Orthorhombic Na2YTe2F from first principles

Na2YTe2F was derived from Na2LaTe2F (Cmmm; itself a randomly generated crystal) by replacing La by Sc, then replacing Sc by Y.

PBE: plane-wave DFT (VASP), gave the structure
SevenNet-0: machine-learned potential, relaxed for itself
r2SCAN: meta-GGA DFT (GPAW), at the PBE geometry

Computing times, on virtual CPUs of a shared server
Method | k-points | One run
PBE (VASP) | 6×6×8 | not given
r2SCAN (GPAW) | 6×6×8 | 2.9 min on 6 CPUs
SevenNet-0 | n/a | under 1 s on 1 CPU
One run is the wall time to compute the 6-atom cell from scratch, at fixed geometry with those k-points, plus any analysis of its bands, orbitals and charges, which differs between methods.

A machine-learned potential finds that this structure, once disturbed, distorts and gains at least 73 meV per atom. Spin-orbit coupling is left out of the properties listed below, though the crystal holds Te.

data_Na2YTe2F
_symmetry_space_group_name_H-M 'Cmmm'
_symmetry_Int_Tables_number 65
_cell_length_a 8.371
_cell_length_b 9.195
_cell_length_c 4.519
_cell_angle_alpha 90
_cell_angle_beta 90
_cell_angle_gamma 90
loop_
_atom_site_label
_atom_site_fract_x
_atom_site_fract_y
_atom_site_fract_z
F1 0 0.5 0.5
Na1 0 0.19 0.5
Te1 0.25 0.25 0
Y1 0 0.5 0

Property | Method and value
Band gap (eV) | PBE gives 0.94, r2SCAN gives 1.26
Formation energy (eV/atom) | PBE gives −1.673, SevenNet-0 gives −1.681
Volume per atom (Å³) | PBE gives 28.99, SevenNet-0 gives 29.32
Bulk modulus (GPa) | SevenNet-0 gives 30
Harmonic-mean electron mass (m_e) | PBE gives 0.362
Harmonic-mean hole mass (m_e) | PBE gives 0.67
Shear modulus (GPa) | SevenNet-0 gives 16

In PBE the gap is indirect; the valence edge is mainly Te p; the conduction edge is mainly Y d.

At 0 K, PBE in the program GPAW finds no imaginary vibration at the zone centre, though SevenNet-0 finds it unstable, with imaginary vibration at the zone centre (down to 110i cm⁻¹).